Relaxed structures: R-3c Ga2O3(01-12) on Pnma SrCaGe(001)

3 cells of Ga2O3(01-12) on 2 of SrCaGe(001), with [2-1-10] along [010]; the film is strained by +1.4% and −1.3% in the plane and +0.1% along its normal. The learned potential PET-MAD placed the film on the substrate, for up to three pairs of terminations. DFT then relaxed up to 6 Å on each side of the interface, with the rest of the substrate held and the rest of the film rigid, and the same atoms of each slab alone.

The interface (20 Ca, 60 Ga, 20 Ge, 90 O and 20 Sr atoms), relaxed in r2SCAN+rVV10:
210
Lattice="4.9227 0 0 0 16.178 0 0 0 53.76" pbc="T T F"
Sr 3.694 3.718 6.915
Sr 3.694 11.807 6.915
Ge 1.229 1.967 7.749
Ca 1.225 7.097 7.732
Ge 1.229 10.056 7.749
Ca 1.225 15.186 7.732
Ca 3.692 1.132 9.216
Ca 3.692 9.221 9.216
Ge 3.687 6.144 9.351
Ge 3.687 14.233 9.351
Sr 1.23 3.943 10.148
Sr 1.23 12.032 10.148
Sr 1.232 7.968 11.419
Sr 1.232 16.057 11.419
Ge 3.692 2.159 12.106
Ge 3.692 10.248 12.106
Ca 3.692 5.239 12.396
Ca 3.692 13.328 12.396
Ca 1.231 2.85 13.749
Ca 1.231 10.939 13.749
Ge 1.231 5.931 14.039
Ge 1.231 14.02 14.039
Sr 3.692 0.174 14.704
Sr 3.692 8.263 14.704
Sr 3.692 4.219 15.999
Sr 3.692 12.308 15.999
Ge 1.231 1.886 16.664
Ge 1.231 9.975 16.664
Ca 1.231 6.894 16.954
Ca 1.231 14.983 16.954
Ca 3.692 1.195 18.307
Ca 3.692 9.284 18.307
Ge 3.692 6.203 18.597
Ge 3.692 14.292 18.597
Sr 1.231 3.87 19.262
Sr 1.231 11.959 19.262
Sr 1.231 7.915 20.557
Sr 1.231 16.004 20.557
Ge 3.692 2.159 21.221
Ge 3.692 10.248 21.221
Ca 3.692 5.239 21.512
Ca 3.692 13.328 21.512
Ca 1.231 2.85 22.865
Ca 1.231 10.939 22.865
Ge 1.231 5.931 23.155
Ge 1.231 14.02 23.155
Sr 3.711 8.253 23.84
Sr 3.706 0.138 23.917
Sr 3.6 12.178 25.035
Sr 3.749 3.956 25.111
Ge 1.014 10.056 25.804
Ca 1.242 7.072 25.866
Ge 1.216 1.917 25.997
Ca 1.244 15.065 26.079
Ge 3.753 6.231 26.969
Ge 3.714 14.169 27.269
Ca 3.254 9.328 27.654
Ca 3.586 1.078 27.941
Sr 0.734 12.082 28.457
Sr 1.523 4.448 28.594
Ga 3.905 6.761 29.191
O 3.636 10.733 29.54
Ga 3.715 14.257 29.632
O 2.631 2.547 29.75
O 2.874 8.209 29.807
O 3.269 16.116 30.1
O 3.356 5.297 30.19
O 2.261 13.139 30.17
Ga 1.743 0.972 30.566
Ga 4.307 9.268 30.612
Ga 3.985 3.495 30.67
O 1.082 9.99 30.825
Ga 2.418 11.284 30.834
O 0.155 7.458 30.93
O 4.833 13.076 30.964
O 0.161 1.978 31.13
O 0.636 4.535 31.058
O 0.744 15.652 31.109
Ga 1.845 8.293 31.515
Ga 1.504 14.06 31.686
Ga 4.123 0.356 31.834
Ga 4.145 5.991 31.889
Ga 1.539 3.341 32.108
O 3.305 9.522 32.173
O 2.438 1.395 32.334
O 3.274 3.977 32.386
O 2.497 6.782 32.379
O 3.233 14.714 32.445
O 2.355 12.164 32.474
Ga 4.119 12.789 32.613
O 0.646 13.87 33.566
O 4.796 0.459 33.714
O 4.866 5.811 33.661
O 0.844 8.575 33.677
O 4.765 11.364 33.734
O 0.803 3.123 33.794
Ga 4.056 9.345 33.926
Ga 1.612 6.74 34.037
Ga 1.594 1.264 34.065
Ga 4.029 3.982 34.131
Ga 1.576 11.961 34.172
Ga 4.006 14.898 34.17
O 2.56 5.166 34.847
O 3.059 13.275 34.845
O 3.077 2.45 34.869
O 3.108 7.884 34.851
O 2.581 10.542 34.86
O 2.504 15.952 34.883
Ga 4.044 0.979 35.616
Ga 1.592 3.674 35.617
Ga 4.044 6.371 35.616
Ga 1.592 9.067 35.617
Ga 4.044 11.764 35.616
Ga 1.592 14.46 35.617
O 0.84 1.754 35.954
O 4.798 4.451 35.954
O 0.84 7.146 35.954
O 4.798 9.844 35.954
O 0.84 12.539 35.954
O 4.798 15.236 35.954
O 3.301 0.821 37.383
O 2.336 3.517 37.384
O 3.301 6.213 37.383
O 2.336 8.91 37.384
O 3.301 11.606 37.383
O 2.336 14.302 37.384
Ga 1.583 1.596 37.721
Ga 4.054 4.293 37.721
Ga 1.583 6.989 37.721
Ga 4.054 9.685 37.721
Ga 1.583 12.381 37.721
Ga 4.054 15.078 37.721
O 0.621 0.104 38.488
O 0.095 2.8 38.487
O 0.621 5.497 38.488
O 0.095 8.192 38.487
O 0.621 10.89 38.488
O 0.095 13.585 38.487
Ga 4.054 1.306 39.253
Ga 1.583 4.003 39.252
Ga 4.054 6.699 39.253
Ga 1.583 9.396 39.252
Ga 4.054 12.091 39.253
Ga 1.583 14.789 39.252
O 2.336 2.083 39.59
O 3.301 4.778 39.591
O 2.336 7.476 39.59
O 3.301 10.171 39.591
O 2.336 12.868 39.59
O 3.301 15.564 39.591
O 4.798 1.149 41.021
O 0.839 3.845 41.019
O 4.798 6.542 41.021
O 0.839 9.238 41.019
O 4.798 11.934 41.021
O 0.839 14.631 41.019
Ga 1.593 1.925 41.358
Ga 4.045 4.62 41.358
Ga 1.593 7.317 41.358
Ga 4.045 10.013 41.358
Ga 1.593 12.71 41.358
Ga 4.045 15.406 41.358
O 2.556 0.431 42.123
O 3.082 3.129 42.124
O 2.556 5.824 42.123
O 3.082 8.522 42.124
O 2.556 11.217 42.123
O 3.082 13.914 42.124
Ga 4.043 1.631 42.877
Ga 1.594 4.327 42.878
Ga 4.043 7.024 42.877
Ga 1.594 9.72 42.878
Ga 4.043 12.416 42.877
Ga 1.594 15.112 42.878
O 0.83 2.411 43.252
O 4.811 5.108 43.253
O 0.83 7.804 43.252
O 4.811 10.501 43.253
O 0.83 13.196 43.252
O 4.811 15.894 43.253
O 3.276 1.495 44.605
O 2.36 4.19 44.605
O 3.276 6.888 44.605
O 2.36 9.583 44.605
O 3.276 12.28 44.605
O 2.36 14.975 44.605
Ga 1.544 2.254 45.037
Ga 4.091 4.949 45.037
Ga 1.544 7.647 45.037
Ga 4.091 10.342 45.037
Ga 1.544 13.039 45.037
Ga 4.091 15.735 45.037
O 0.631 0.746 45.853
O 0.084 3.442 45.851
O 0.631 6.138 45.853
O 0.084 8.834 45.851
O 0.631 11.531 45.853
O 0.084 14.227 45.851
Ga 3.893 1.924 46.414
Ga 1.744 4.62 46.414
Ga 3.893 7.317 46.414
Ga 1.744 10.013 46.414
Ga 3.893 12.709 46.414
Ga 1.744 15.405 46.414
O 3.309 0.139 46.833
O 2.326 2.836 46.836
O 3.309 5.531 46.833
O 2.326 8.228 46.836
O 3.309 10.924 46.833
O 2.326 13.621 46.836

The strained slab of R-3c Ga2O3(01-12) alone (60 Ga and 90 O atoms), relaxed in r2SCAN+rVV10:
150
Lattice="4.9227 0 0 0 16.178 0 0 0 30.24" pbc="T T F"
O 3.313 0.098 6.794
O 2.346 2.795 6.793
O 3.314 5.491 6.794
O 2.346 8.187 6.794
O 3.314 10.883 6.794
O 2.347 13.579 6.794
Ga 1.751 1.013 7.201
Ga 3.909 3.709 7.201
Ga 1.752 6.405 7.201
Ga 3.909 9.101 7.201
Ga 1.751 11.798 7.201
Ga 3.909 14.494 7.201
O 0.098 2.184 7.762
O 0.641 4.88 7.761
O 0.098 7.577 7.761
O 0.64 10.272 7.761
O 0.097 12.969 7.762
O 0.641 15.665 7.762
Ga 4.1 0.678 8.575
Ga 1.561 3.374 8.575
Ga 4.101 6.071 8.575
Ga 1.56 8.767 8.576
Ga 4.1 11.463 8.575
Ga 1.56 14.159 8.575
O 2.37 1.427 9.015
O 3.291 4.125 9.015
O 2.37 6.82 9.015
O 3.29 9.517 9.015
O 2.37 12.213 9.015
O 3.29 14.909 9.015
O 4.818 0.52 10.357
O 0.842 3.216 10.358
O 4.818 5.912 10.358
O 0.842 8.608 10.358
O 4.818 11.305 10.358
O 0.842 14.001 10.358
Ga 1.605 1.296 10.738
Ga 4.056 3.993 10.738
Ga 1.605 6.689 10.738
Ga 4.056 9.386 10.738
Ga 1.605 12.082 10.738
Ga 4.056 14.778 10.738
O 3.095 2.5 11.503
O 2.566 5.196 11.503
O 3.095 7.893 11.504
O 2.566 10.589 11.503
O 3.095 13.286 11.503
O 2.566 15.982 11.503
Ga 4.056 1.005 12.242
Ga 1.604 3.7 12.243
Ga 4.056 6.398 12.242
Ga 1.604 9.093 12.243
Ga 4.056 11.79 12.242
Ga 1.604 14.486 12.243
O 0.852 1.78 12.581
O 4.809 4.478 12.58
O 0.852 7.173 12.581
O 4.809 9.87 12.58
O 0.852 12.565 12.581
O 4.809 15.263 12.58
O 3.312 0.847 14.009
O 2.348 3.543 14.011
O 3.312 6.24 14.009
O 2.348 8.936 14.011
O 3.312 11.633 14.009
O 2.348 14.329 14.011
Ga 1.595 1.622 14.347
Ga 4.066 4.319 14.348
Ga 1.595 7.015 14.347
Ga 4.066 9.712 14.348
Ga 1.595 12.407 14.347
Ga 4.066 15.104 14.348
O 0.633 0.131 15.114
O 0.106 2.826 15.113
O 0.633 5.524 15.114
O 0.106 8.218 15.113
O 0.633 10.916 15.114
O 0.106 13.611 15.113
Ga 4.065 1.332 15.879
Ga 1.595 4.029 15.878
Ga 4.065 6.725 15.879
Ga 1.595 9.422 15.878
Ga 4.065 12.118 15.879
Ga 1.595 14.815 15.878
O 2.348 2.109 16.217
O 3.313 4.804 16.217
O 2.348 7.502 16.217
O 3.313 10.197 16.217
O 2.348 12.895 16.217
O 3.313 15.59 16.217
O 4.81 1.175 17.647
O 0.851 3.872 17.646
O 4.81 6.568 17.647
O 0.851 9.264 17.646
O 4.81 11.961 17.647
O 0.851 14.657 17.646
Ga 1.605 1.951 17.984
Ga 4.056 4.647 17.984
Ga 1.605 7.344 17.984
Ga 4.056 10.039 17.984
Ga 1.605 12.736 17.984
Ga 4.056 15.432 17.984
O 2.568 0.458 18.749
O 2.568 5.85 18.749
O 2.568 11.243 18.749
O 3.094 3.155 18.751
O 3.094 8.548 18.751
O 3.094 13.941 18.751
Ga 4.054 1.657 19.503
Ga 1.606 4.353 19.504
Ga 4.054 7.05 19.503
Ga 1.606 9.746 19.504
Ga 4.054 12.442 19.503
Ga 1.606 15.139 19.504
O 0.841 2.437 19.878
O 4.823 5.135 19.879
O 0.841 7.83 19.878
O 4.823 10.527 19.879
O 0.841 13.222 19.878
O 4.823 15.92 19.879
O 3.288 1.521 21.231
O 2.372 4.216 21.232
O 3.288 6.914 21.231
O 2.372 9.609 21.232
O 3.288 12.307 21.231
O 2.372 15.002 21.232
Ga 1.556 2.28 21.664
Ga 4.103 4.976 21.663
Ga 1.556 7.673 21.664
Ga 4.103 10.368 21.663
Ga 1.556 13.066 21.664
Ga 4.103 15.761 21.663
O 0.643 0.772 22.479
O 0.096 3.468 22.478
O 0.643 6.165 22.479
O 0.096 8.861 22.478
O 0.643 11.557 22.479
O 0.096 14.253 22.478
Ga 3.904 1.95 23.04
Ga 1.756 4.646 23.041
Ga 3.904 7.343 23.04
Ga 1.756 10.039 23.041
Ga 3.904 12.736 23.04
Ga 1.756 15.432 23.041
O 3.321 0.165 23.459
O 2.338 2.862 23.462
O 3.321 5.558 23.459
O 2.338 8.255 23.462
O 3.321 10.95 23.459
O 2.338 13.647 23.462
